Relaxed structures from a DFT study of atomic Br adsorbed on hydroxylated anatase TiO2(001), with 4.7 terminal OH per nm²

They can include metastable forms and reference structures, such as a clean host or a free molecule. Learned potentials proposed many of the starting structures, and made any amorphous part.

A slab (BrH12O78Ti36, net moment 1 μB), relaxed in r2SCAN+rVV10 with the first 63 atoms held:
127
Lattice="11.3252 0 0 0 11.3252 0 0 0 29" pbc="T T F"
H 8.209 0.358 5
H 1.219 0.565 5.51
H 5.074 3.08 5.616
O 7.602 0.597 5.709
H 11.316 2.146 5.725
O 0.296 0.587 5.818
O 3.492 0.589 5.821
H 3.692 1.567 5.768
H 7.426 2.144 5.76
O 11.254 3.138 5.788
O 4.137 3.077 5.883
O 7.269 3.125 5.881
O 0.017 5.879 6.621
O 3.733 5.895 6.627
O 7.56 5.909 6.598
O 11.28 9.149 6.622
O 3.805 9.166 6.598
O 7.571 9.197 6.658
Ti 11.31 4.165 7.205
Ti 3.755 10.856 7.22
Ti 7.536 10.867 7.233
Ti 3.772 4.221 7.28
Ti 7.527 4.213 7.252
Ti 11.322 10.812 7.269
Ti -0.001 7.499 7.414
Ti 3.772 7.538 7.405
Ti 7.549 7.511 7.417
O 9.453 11.131 7.65
O 5.666 11.151 7.643
O 1.909 3.917 7.657
O 9.411 4.004 7.693
O 5.644 4.198 7.778
O 5.663 7.532 7.775
O 9.434 7.519 7.785
O 1.884 7.566 7.78
O 1.871 10.9 7.752
O 3.765 3.738 9.233
O 7.541 3.722 9.218
O 11.323 3.737 9.187
O 7.551 11.246 9.197
O 11.315 11.25 9.237
O 3.781 11.277 9.204
O 3.774 7.502 9.328
O 7.546 7.479 9.333
O 11.324 7.494 9.337
Ti 1.874 3.714 9.639
Ti 9.431 3.734 9.633
Ti 5.655 11.305 9.639
Ti 9.438 11.298 9.65
Ti 5.659 3.75 9.663
Ti 1.887 7.501 9.727
Ti 5.658 7.518 9.728
Ti 9.437 7.51 9.728
Ti 1.89 11.271 9.658
O 1.877 1.839 10.058
O 5.665 1.846 10.059
O 9.434 1.844 10.06
O 1.883 5.615 10.093
O 5.657 5.631 10.125
O 9.435 5.617 10.103
O 1.894 9.389 10.119
O 5.66 9.404 10.093
O 9.427 9.398 10.096
O 5.657 11.289 11.613
O 9.44 11.296 11.637
O 1.877 3.718 11.673
O 5.662 3.721 11.693
O 9.429 3.724 11.678
O 1.881 7.508 11.676
O 5.661 7.517 11.697
O 9.431 7.511 11.685
O 1.88 11.291 11.653
Ti 1.88 9.409 12.038
Ti 5.663 9.411 12.029
Ti 9.434 9.416 12.029
Ti 5.665 1.834 12.085
Ti 1.878 1.855 12.105
Ti 9.434 1.868 12.093
Ti 1.872 5.606 12.102
Ti 5.668 5.592 12.123
Ti 9.431 5.605 12.125
O 3.771 9.403 12.427
O 7.547 9.4 12.422
O 11.321 9.384 12.428
O 3.766 1.815 12.529
O 7.556 1.807 12.516
O 11.315 1.811 12.545
O 3.774 5.619 12.529
O 11.32 5.596 12.54
O 7.538 5.613 12.569
O 5.666 1.52 14.002
O 1.892 5.988 14.011
O 1.885 9.43 13.989
O 9.434 9.445 13.977
O 5.659 9.472 13.977
O 1.89 1.697 14.086
O 9.42 1.731 14.099
O 5.631 5.796 14.106
O 9.444 5.9 14.054
Ti 3.773 9.423 14.338
Ti 7.547 9.409 14.345
Ti 11.32 9.414 14.349
Ti 3.778 1.414 14.492
Ti 7.549 1.408 14.498
Ti 11.309 1.44 14.525
Ti -0.001 6.099 14.518
Ti 3.771 6.093 14.475
Ti 7.555 6.064 14.554
O 3.798 7.773 15.101
O 7.523 7.785 15.125
O 11.314 7.805 15.148
O 0.006 11.094 15.109
O 3.748 11.075 15.126
O 7.572 11.069 15.127
O 4.059 2.494 15.944
O 7.253 2.503 15.944
O 0.136 5.046 15.917
O 3.499 4.959 15.916
O 0.008 2.496 16.017
H 3.884 3.493 15.978
H 0.008 4.056 16.012
O 7.619 5.055 15.979
H 7.578 4.064 16.061
H 6.351 2.462 16.306
H 2.61 4.995 16.302
H 0.679 2.273 16.699
Br 2.602 1.959 17.908

A slab (BrH12O78Ti36, net moment 1 μB), relaxed in r2SCAN+rVV10 with the first 63 atoms held:
127
Lattice="11.3252 0 0 0 11.3252 0 0 0 29" pbc="T T F"
H 8.209 0.358 5
H 1.219 0.565 5.51
H 5.074 3.08 5.616
O 7.602 0.597 5.709
H 11.316 2.146 5.725
O 0.296 0.587 5.818
O 3.492 0.589 5.821
H 3.692 1.567 5.768
H 7.426 2.144 5.76
O 11.254 3.138 5.788
O 4.137 3.077 5.883
O 7.269 3.125 5.881
O 0.017 5.879 6.621
O 3.733 5.895 6.627
O 7.56 5.909 6.598
O 11.28 9.149 6.622
O 3.805 9.166 6.598
O 7.571 9.197 6.658
Ti 11.31 4.165 7.205
Ti 3.755 10.856 7.22
Ti 7.536 10.867 7.233
Ti 3.772 4.221 7.28
Ti 7.527 4.213 7.252
Ti 11.322 10.812 7.269
Ti -0.001 7.499 7.414
Ti 3.772 7.538 7.405
Ti 7.549 7.511 7.417
O 9.453 11.131 7.65
O 5.666 11.151 7.643
O 1.909 3.917 7.657
O 9.411 4.004 7.693
O 5.644 4.198 7.778
O 5.663 7.532 7.775
O 9.434 7.519 7.785
O 1.884 7.566 7.78
O 1.871 10.9 7.752
O 3.765 3.738 9.233
O 7.541 3.722 9.218
O 11.323 3.737 9.187
O 7.551 11.246 9.197
O 11.315 11.25 9.237
O 3.781 11.277 9.204
O 3.774 7.502 9.328
O 7.546 7.479 9.333
O 11.324 7.494 9.337
Ti 1.874 3.714 9.639
Ti 9.431 3.734 9.633
Ti 5.655 11.305 9.639
Ti 9.438 11.298 9.65
Ti 5.659 3.75 9.663
Ti 1.887 7.501 9.727
Ti 5.658 7.518 9.728
Ti 9.437 7.51 9.728
Ti 1.89 11.271 9.658
O 1.877 1.839 10.058
O 5.665 1.846 10.059
O 9.434 1.844 10.06
O 1.883 5.615 10.093
O 5.657 5.631 10.125
O 9.435 5.617 10.103
O 1.894 9.389 10.119
O 5.66 9.404 10.093
O 9.427 9.398 10.096
O 5.645 11.284 11.607
O 9.45 11.294 11.642
O 1.893 3.723 11.664
O 5.666 3.721 11.694
O 9.401 3.724 11.668
O 1.869 7.511 11.671
O 5.654 7.52 11.699
O 9.453 7.507 11.692
O 1.875 11.294 11.661
Ti 1.877 9.415 12.044
Ti 5.658 9.409 12.035
Ti 9.45 9.414 12.04
Ti 5.65 1.827 12.082
Ti 1.886 1.865 12.102
Ti 9.424 1.867 12.091
Ti 1.887 5.611 12.09
Ti 5.666 5.588 12.121
Ti 9.421 5.595 12.118
O 3.767 9.414 12.444
O 7.554 9.406 12.428
O 3.761 1.831 12.529
O 7.546 1.795 12.499
O 11.312 1.843 12.528
O 11.322 5.547 12.528
O 3.776 5.623 12.523
O 0.002 9.398 12.464
O 7.536 5.636 12.561
O 5.666 1.457 13.983
O 1.891 6.022 13.988
O 1.874 9.391 14
O 9.448 9.41 13.991
O 5.663 9.479 13.985
O 1.877 1.768 14.089
O 9.405 1.779 14.085
O 5.631 5.767 14.111
O 9.443 5.797 14.062
Ti 7.555 9.401 14.343
Ti 0.009 9.416 14.398
Ti 3.774 9.429 14.36
Ti 3.782 1.43 14.516
Ti 7.542 1.399 14.474
Ti 11.319 1.503 14.498
Ti 0.005 5.987 14.48
Ti 3.773 6.091 14.48
Ti 7.551 6.042 14.558
O 11.264 11.161 14.996
O 11.217 7.702 15.093
O 3.822 7.769 15.107
O 7.534 7.763 15.111
O 3.713 11.068 15.145
O 7.612 11.062 15.12
O 4.068 2.489 15.912
O 7.196 2.5 15.91
O 0.259 4.93 15.866
O 3.42 4.968 15.901
H 3.862 3.466 15.981
O 7.6 5.05 16.003
O 11.274 2.446 16.101
H 0.094 3.958 16.067
H 7.533 4.059 16.06
H 6.261 2.487 16.187
H 2.485 4.962 16.17
H 10.824 2.085 16.872
Br 0.761 8.838 17.085

A slab (BrH12O78Ti36, net moment 1 μB), relaxed in r2SCAN+rVV10 with the first 63 atoms held:
127
Lattice="11.3252 0 0 0 11.3252 0 0 0 29" pbc="T T F"
H 8.209 0.358 5
H 1.219 0.565 5.51
H 5.074 3.08 5.616
O 7.602 0.597 5.709
H 11.316 2.146 5.725
O 0.296 0.587 5.818
O 3.492 0.589 5.821
H 3.692 1.567 5.768
H 7.426 2.144 5.76
O 11.254 3.138 5.788
O 4.137 3.077 5.883
O 7.269 3.125 5.881
O 0.017 5.879 6.621
O 3.733 5.895 6.627
O 7.56 5.909 6.598
O 11.28 9.149 6.622
O 3.805 9.166 6.598
O 7.571 9.197 6.658
Ti 11.31 4.165 7.205
Ti 3.755 10.856 7.22
Ti 7.536 10.867 7.233
Ti 3.772 4.221 7.28
Ti 7.527 4.213 7.252
Ti 11.322 10.812 7.269
Ti -0.001 7.499 7.414
Ti 3.772 7.538 7.405
Ti 7.549 7.511 7.417
O 9.453 11.131 7.65
O 5.666 11.151 7.643
O 1.909 3.917 7.657
O 9.411 4.004 7.693
O 5.644 4.198 7.778
O 5.663 7.532 7.775
O 9.434 7.519 7.785
O 1.884 7.566 7.78
O 1.871 10.9 7.752
O 3.765 3.738 9.233
O 7.541 3.722 9.218
O 11.323 3.737 9.187
O 7.551 11.246 9.197
O 11.315 11.25 9.237
O 3.781 11.277 9.204
O 3.774 7.502 9.328
O 7.546 7.479 9.333
O 11.324 7.494 9.337
Ti 1.874 3.714 9.639
Ti 9.431 3.734 9.633
Ti 5.655 11.305 9.639
Ti 9.438 11.298 9.65
Ti 5.659 3.75 9.663
Ti 1.887 7.501 9.727
Ti 5.658 7.518 9.728
Ti 9.437 7.51 9.728
Ti 1.89 11.271 9.658
O 1.877 1.839 10.058
O 5.665 1.846 10.059
O 9.434 1.844 10.06
O 1.883 5.615 10.093
O 5.657 5.631 10.125
O 9.435 5.617 10.103
O 1.894 9.389 10.119
O 5.66 9.404 10.093
O 9.427 9.398 10.096
O 5.662 11.285 11.6
O 9.434 11.295 11.637
O 1.875 3.723 11.669
O 5.66 3.721 11.693
O 9.437 3.724 11.678
O 1.894 7.511 11.67
O 5.66 7.517 11.701
O 9.427 7.508 11.688
O 1.879 11.294 11.661
Ti 1.887 9.414 12.041
Ti 5.659 9.408 12.033
Ti 9.431 9.414 12.03
Ti 5.651 1.826 12.074
Ti 1.883 1.867 12.104
Ti 9.436 1.865 12.097
Ti 1.883 5.616 12.098
Ti 5.669 5.586 12.127
Ti 9.434 5.6 12.126
O 3.774 9.421 12.437
O 7.546 9.4 12.433
O 11.32 9.371 12.428
O 3.763 1.839 12.528
O 7.55 1.838 12.51
O 11.317 1.817 12.545
O 0 5.597 12.54
O 3.778 5.616 12.532
O 7.542 5.611 12.572
O 5.668 1.385 13.958
O 1.896 6.032 13.994
O 1.883 9.386 13.99
O 9.432 9.448 13.981
O 5.665 9.49 13.985
O 9.411 1.682 14.086
O 1.886 1.752 14.098
O 5.636 5.773 14.116
O 9.451 5.853 14.067
Ti 11.319 9.386 14.342
Ti 3.773 9.43 14.357
Ti 7.547 9.396 14.354
Ti 0.014 1.437 14.519
Ti 3.79 1.419 14.507
Ti 7.536 1.411 14.464
Ti 0.009 6.07 14.512
Ti 3.772 6.094 14.485
Ti 7.558 6.046 14.559
O 3.824 7.774 15.114
O 7.527 7.771 15.113
O 11.294 7.774 15.144
O 0.032 11.091 15.055
O 3.708 11.063 15.154
O 7.57 11.063 15.168
O 7.133 2.553 15.834
O 4.137 2.51 15.868
O 0.238 4.981 15.887
O 3.421 4.965 15.902
H 3.884 3.478 15.956
H 0.059 4.012 16.047
O 7.623 5.072 16.013
O 11.234 2.437 16.069
H 6.183 2.554 16.072
H 7.532 4.084 16.068
H 2.488 4.959 16.179
H 10.7 2.068 16.786
Br 8.897 11.036 17.368

A slab (BrH12O78Ti36, net moment 1 μB), relaxed in r2SCAN+rVV10 with the first 63 atoms held:
127
Lattice="11.3252 0 0 0 11.3252 0 0 0 29" pbc="T T F"
H 8.209 0.358 5
H 1.219 0.565 5.51
H 5.074 3.08 5.616
O 7.602 0.597 5.709
H 11.316 2.146 5.725
O 0.296 0.587 5.818
O 3.492 0.589 5.821
H 3.692 1.567 5.768
H 7.426 2.144 5.76
O 11.254 3.138 5.788
O 4.137 3.077 5.883
O 7.269 3.125 5.881
O 0.017 5.879 6.621
O 3.733 5.895 6.627
O 7.56 5.909 6.598
O 11.28 9.149 6.622
O 3.805 9.166 6.598
O 7.571 9.197 6.658
Ti 11.31 4.165 7.205
Ti 3.755 10.856 7.22
Ti 7.536 10.867 7.233
Ti 3.772 4.221 7.28
Ti 7.527 4.213 7.252
Ti 11.322 10.812 7.269
Ti -0.001 7.499 7.414
Ti 3.772 7.538 7.405
Ti 7.549 7.511 7.417
O 9.453 11.131 7.65
O 5.666 11.151 7.643
O 1.909 3.917 7.657
O 9.411 4.004 7.693
O 5.644 4.198 7.778
O 5.663 7.532 7.775
O 9.434 7.519 7.785
O 1.884 7.566 7.78
O 1.871 10.9 7.752
O 3.765 3.738 9.233
O 7.541 3.722 9.218
O 11.323 3.737 9.187
O 7.551 11.246 9.197
O 11.315 11.25 9.237
O 3.781 11.277 9.204
O 3.774 7.502 9.328
O 7.546 7.479 9.333
O 11.324 7.494 9.337
Ti 1.874 3.714 9.639
Ti 9.431 3.734 9.633
Ti 5.655 11.305 9.639
Ti 9.438 11.298 9.65
Ti 5.659 3.75 9.663
Ti 1.887 7.501 9.727
Ti 5.658 7.518 9.728
Ti 9.437 7.51 9.728
Ti 1.89 11.271 9.658
O 1.877 1.839 10.058
O 5.665 1.846 10.059
O 9.434 1.844 10.06
O 1.883 5.615 10.093
O 5.657 5.631 10.125
O 9.435 5.617 10.103
O 1.894 9.389 10.119
O 5.66 9.404 10.093
O 9.427 9.398 10.096
O 1.886 11.289 11.648
O 5.658 11.291 11.614
O 9.432 11.297 11.639
O 1.865 3.717 11.673
O 5.666 3.722 11.694
O 9.442 3.726 11.678
O 1.895 7.503 11.689
O 5.655 7.521 11.692
O 9.427 7.514 11.68
Ti 1.89 9.405 12.037
Ti 5.659 9.412 12.03
Ti 9.427 9.417 12.027
Ti 1.888 1.846 12.104
Ti 5.657 1.837 12.091
Ti 9.431 1.87 12.092
Ti 1.887 5.594 12.113
Ti 5.665 5.596 12.122
Ti 9.425 5.608 12.115
O 3.773 9.421 12.433
O 7.544 9.402 12.425
O 11.321 9.391 12.421
O 3.768 1.837 12.529
O 7.56 1.814 12.522
O 11.309 1.801 12.54
O 0 5.624 12.542
O 3.771 5.611 12.54
O 7.543 5.61 12.555
O 5.671 1.506 14.005
O 9.442 5.917 14.036
O 1.881 9.436 13.986
O 9.437 9.428 13.976
O 5.658 9.45 13.983
O 1.877 1.637 14.062
O 9.427 1.75 14.11
O 1.886 5.864 14.064
O 5.647 5.854 14.078
Ti 7.545 9.406 14.348
Ti 11.321 9.41 14.33
Ti 3.772 9.426 14.353
Ti 3.78 1.406 14.513
Ti 7.55 1.409 14.496
Ti 11.316 1.428 14.505
Ti 3.782 6.085 14.507
Ti 7.555 6.076 14.544
Ti 11.319 6.089 14.499
O 0.01 7.778 15.114
O 3.755 7.765 15.112
O 7.538 7.791 15.141
O 7.583 11.069 15.123
O 11.314 11.087 15.098
O 3.75 11.047 15.163
O 3.922 2.464 15.919
O 0.074 2.499 16.016
O 7.255 2.5 15.951
H 3.875 3.467 15.978
H 11.244 4.018 16.018
H 7.563 4.059 16.041
O 3.741 5.001 15.977
O 7.613 5.049 15.954
O 11.243 5.025 15.952
H 6.362 2.445 16.325
H 0.739 2.311 16.691
H 3.065 5.19 16.665
Br 1.257 5.424 17.994

A slab (BrH12O78Ti36, net moment 1 μB), relaxed in r2SCAN+rVV10 with the first 63 atoms held:
127
Lattice="11.3252 0 0 0 11.3252 0 0 0 29" pbc="T T F"
H 8.209 0.358 5
H 1.219 0.565 5.51
H 5.074 3.08 5.616
O 7.602 0.597 5.709
H 11.316 2.146 5.725
O 0.296 0.587 5.818
O 3.492 0.589 5.821
H 3.692 1.567 5.768
H 7.426 2.144 5.76
O 11.254 3.138 5.788
O 4.137 3.077 5.883
O 7.269 3.125 5.881
O 0.017 5.879 6.621
O 3.733 5.895 6.627
O 7.56 5.909 6.598
O 11.28 9.149 6.622
O 3.805 9.166 6.598
O 7.571 9.197 6.658
Ti 11.31 4.165 7.205
Ti 3.755 10.856 7.22
Ti 7.536 10.867 7.233
Ti 3.772 4.221 7.28
Ti 7.527 4.213 7.252
Ti 11.322 10.812 7.269
Ti -0.001 7.499 7.414
Ti 3.772 7.538 7.405
Ti 7.549 7.511 7.417
O 9.453 11.131 7.65
O 5.666 11.151 7.643
O 1.909 3.917 7.657
O 9.411 4.004 7.693
O 5.644 4.198 7.778
O 5.663 7.532 7.775
O 9.434 7.519 7.785
O 1.884 7.566 7.78
O 1.871 10.9 7.752
O 3.765 3.738 9.233
O 7.541 3.722 9.218
O 11.323 3.737 9.187
O 7.551 11.246 9.197
O 11.315 11.25 9.237
O 3.781 11.277 9.204
O 3.774 7.502 9.328
O 7.546 7.479 9.333
O 11.324 7.494 9.337
Ti 1.874 3.714 9.639
Ti 9.431 3.734 9.633
Ti 5.655 11.305 9.639
Ti 9.438 11.298 9.65
Ti 5.659 3.75 9.663
Ti 1.887 7.501 9.727
Ti 5.658 7.518 9.728
Ti 9.437 7.51 9.728
Ti 1.89 11.271 9.658
O 1.877 1.839 10.058
O 5.665 1.846 10.059
O 9.434 1.844 10.06
O 1.883 5.615 10.093
O 5.657 5.631 10.125
O 9.435 5.617 10.103
O 1.894 9.389 10.119
O 5.66 9.404 10.093
O 9.427 9.398 10.096
O 5.635 11.288 11.613
O 9.439 11.29 11.635
O 1.848 3.722 11.664
O 5.696 3.721 11.684
O 9.434 3.723 11.679
O 1.903 7.512 11.669
O 5.633 7.516 11.705
O 9.434 7.509 11.688
O 1.893 11.295 11.661
Ti 1.892 9.415 12.044
Ti 5.634 9.41 12.043
Ti 9.425 9.413 12.033
Ti 5.661 1.832 12.079
Ti 1.887 1.866 12.102
Ti 9.434 1.86 12.092
Ti 1.877 5.613 12.088
Ti 5.678 5.583 12.119
Ti 9.435 5.599 12.122
O 7.532 9.402 12.425
O 11.323 9.384 12.433
O 7.562 1.795 12.498
O 11.317 1.791 12.541
O 3.765 1.875 12.518
O 3.776 5.564 12.518
O 11.324 5.605 12.533
O 3.761 9.426 12.474
O 7.547 5.636 12.562
O 5.679 1.518 13.982
O 1.898 6.042 13.98
O 1.881 9.398 14.002
O 9.427 9.432 13.977
O 5.644 9.482 13.996
O 9.42 1.711 14.09
O 1.877 1.778 14.094
O 5.64 5.706 14.108
O 9.455 5.834 14.07
Ti 7.529 9.398 14.34
Ti 11.312 9.399 14.344
Ti 3.749 9.461 14.413
Ti 0.01 1.443 14.51
Ti 7.552 1.392 14.476
Ti 3.795 1.497 14.505
Ti 3.775 6.013 14.456
Ti 0.011 6.082 14.504
Ti 7.559 6.036 14.557
O 3.913 7.706 15.052
O 7.516 7.758 15.104
O 11.281 7.781 15.133
O 3.748 11.138 15.085
O 7.581 11.057 15.124
O 11.314 11.1 15.083
O 4.083 2.504 15.941
O 7.251 2.489 15.928
O 0.283 5.012 15.891
O 3.361 4.954 15.902
O 11.259 2.486 16.043
H 3.851 3.471 16.037
H 0.113 4.034 16.012
O 7.623 5.045 16.003
H 7.566 4.053 16.061
H 2.413 4.951 16.134
H 6.324 2.473 16.229
H 10.673 2.226 16.762
Br 2.966 8.715 17.095
